Relaxed structures from a DFT study of a recoiling C atom in SiC (P63mc); 4H polytype, on one of the polytype's inequivalent sites, bonded to 4 Si, 192-atom cell at 0 K, towards that neighbour, 3° from pointing at a bonded neighbour, 68° from the c axis, on a line that passes 0.1 Å from the Si atom 1.9 Å ahead

They can include metastable forms, forms that only their symmetry keeps from distorting, and reference structures, such as a clean host or a free molecule. Many lattices were held, and may come from another functional. Learned potentials proposed many of the starting structures, and made any amorphous part.

A supercell after a recoil (96 C and 96 Si atoms), relaxed in r2SCAN:
192
Lattice="-9.2314 0 10.075 9.2314 0 10.075 9.2314 10.6595 0" pbc="T T T"
Si 9.181 10.618 0.101
C -0.175 0.038 1.871
C 1.476 2.621 1.92
C 3.009 5.284 1.919
C 6.094 5.297 1.939
C 7.639 7.96 1.933
Si -0.058 1.682 2.528
Si 3.003 1.666 2.528
Si 1.472 4.371 2.548
Si 4.543 4.385 2.515
Si 6.114 7.08 2.473
Si 7.69 9.782 2.497
C -0.067 1.747 4.44
C 3.007 1.727 4.44
C 1.47 4.399 4.446
C 4.523 4.374 4.425
C 7.658 4.372 4.424
C 9.208 7.045 4.42
C 2.975 7.051 4.425
C 4.543 9.768 4.423
C 7.633 9.772 4.42
C 6.088 7.064 4.493
C 10.704 9.729 4.591
Si 6.09 5.121 4.925
Si 4.412 8.035 4.928
Si 7.801 8.051 4.904
Si 1.473 2.602 5.049
Si 10.745 8.014 5.024
Si 6.107 10.637 5.049
Si 9.238 10.619 5.023
Si 12.2 10.583 5.033
Si -1.59 2.621 5.06
Si 4.529 2.574 5.054
Si 2.992 5.269 5.055
Si 9.191 5.29 5.053
Si 6.11 7.073 6.313
C 1.466 2.615 6.949
C 4.554 2.635 6.95
C 7.633 2.635 6.943
C -0.075 5.286 6.947
C 2.984 5.266 6.943
C 6.095 5.35 6.931
C 1.486 7.946 6.949
C 4.61 7.921 6.923
C 7.587 7.924 6.938
C 3.027 10.612 6.948
C 6.09 10.656 6.943
C -1.607 2.632 6.955
C 9.204 5.262 6.954
C 10.7 7.921 6.965
C 9.134 10.627 6.961
C 12.262 10.63 6.969
C 15.322 10.618 6.951
Si 1.478 0.834 7.578
Si 4.553 0.834 7.596
Si 7.622 0.837 7.594
Si -4.685 0.878 7.601
Si -1.59 0.876 7.603
Si -3.141 3.519 7.591
Si -0.068 3.509 7.586
Si 2.993 3.477 7.596
Si 6.092 3.45 7.604
Si 9.189 3.478 7.602
Si 1.441 6.167 7.597
Si 10.743 6.174 7.602
Si 12.246 8.85 7.578
Si 2.962 8.873 7.624
Si 9.23 8.877 7.587
Si 4.411 6.096 7.705
Si 7.78 6.095 7.712
Si 6.096 9.012 7.711
C -7.749 0.84 9.481
C -1.612 0.849 9.492
C 1.471 0.843 9.478
C 4.557 0.849 9.489
C -4.671 0.85 9.461
C 7.626 0.852 9.455
C -3.143 3.516 9.487
C -0.067 3.508 9.478
C 3.012 3.506 9.484
C 6.092 3.523 9.473
C 9.174 3.504 9.486
C -1.602 6.179 9.485
C 1.473 6.165 9.456
C 4.544 6.171 9.519
C 7.64 6.169 9.528
C 10.71 6.163 9.495
C 13.783 6.175 9.489
C -0.059 8.843 9.485
C 3.024 8.836 9.473
C 9.159 8.835 9.47
C 12.245 8.838 9.487
C 15.323 8.842 9.486
C 6.09 8.85 9.524
Si -4.68 2.614 10.116
Si -1.606 2.627 10.107
Si 1.467 2.619 10.105
Si 4.548 2.617 10.114
Si 7.639 2.606 10.12
Si 10.716 2.598 10.123
Si -3.135 5.292 10.1
Si -0.059 5.289 10.106
Si 2.975 5.276 10.144
Si 6.085 5.275 10.14
Si 9.198 5.26 10.144
Si 12.251 5.273 10.106
Si 10.711 7.947 10.1
Si -1.587 7.964 10.108
Si 4.524 7.968 10.149
Si 7.639 7.965 10.138
Si 13.789 7.956 10.096
Si 9.163 10.628 10.105
Si 12.244 10.623 10.098
Si 15.335 10.627 10.109
Si 1.471 7.959 10.174
Si 3.009 10.622 10.184
Si 6.078 10.657 10.152
C 1.489 7.823 11.944
C -6.097 0.023 11.951
C -4.674 2.642 11.996
C -1.608 2.609 11.993
C 1.473 2.621 11.993
C 4.559 2.618 11.995
C 7.621 2.654 11.998
C -0.078 5.267 11.992
C 3.031 5.265 12.011
C 6.087 5.298 12.003
C 9.17 5.288 12.012
C 4.55 7.953 12.001
C 7.63 7.954 12.003
C 10.699 7.955 11.989
C 13.781 7.951 12.013
C 6.114 10.607 12.016
C 9.174 10.612 11.992
C 12.231 10.62 11.988
C 15.299 10.612 11.995
Si -3.156 1.724 12.617
Si -0.063 1.731 12.616
Si 3.014 1.741 12.615
Si 6.105 1.733 12.611
Si -1.584 4.38 12.587
Si 1.477 4.406 12.616
Si 4.55 4.394 12.627
Si 7.621 4.399 12.629
Si 0.01 7.092 12.569
Si 2.968 7.098 12.609
Si 6.071 7.077 12.63
Si 9.163 7.062 12.629
Si 12.226 7.054 12.591
Si 7.63 9.738 12.63
Si 10.703 9.734 12.617
Si 4.492 9.755 12.616
Si 13.778 9.757 12.586
C -3.142 1.73 14.519
C -0.058 1.728 14.516
C 3.013 1.744 14.514
C 6.092 1.739 14.515
C 1.477 4.398 14.52
C 4.555 4.399 14.52
C 7.624 4.403 14.522
C 3.023 7.059 14.516
C 6.09 7.065 14.521
C 9.159 7.065 14.521
C 4.55 9.725 14.519
C 7.631 9.729 14.523
C 10.705 9.73 14.516
Si -1.598 2.587 15.133
Si 1.476 2.625 15.141
Si 4.557 2.63 15.138
Si 3.02 5.302 15.136
Si 6.089 5.292 15.143
Si 9.158 5.283 15.139
Si 4.542 7.96 15.13
Si 7.617 7.955 15.146
Si 10.67 7.962 15.143
Si 6.072 10.6 15.136
Si 9.16 10.613 15.147
Si 12.223 10.643 15.139
C 1.485 2.611 17.027
C 4.552 2.632 17.023
C 3.023 5.281 17.033
C 6.089 5.291 17.033
C 4.55 7.951 17.032
C 7.631 7.954 17.032
C 9.17 10.62 17.029
Si 1.472 0.839 17.688
Si 3.018 3.51 17.669
Si 4.555 6.18 17.662
Si 7.623 6.179 17.665
Si 6.088 8.842 17.664
Si 9.16 8.848 17.686
C 3.016 3.505 19.559
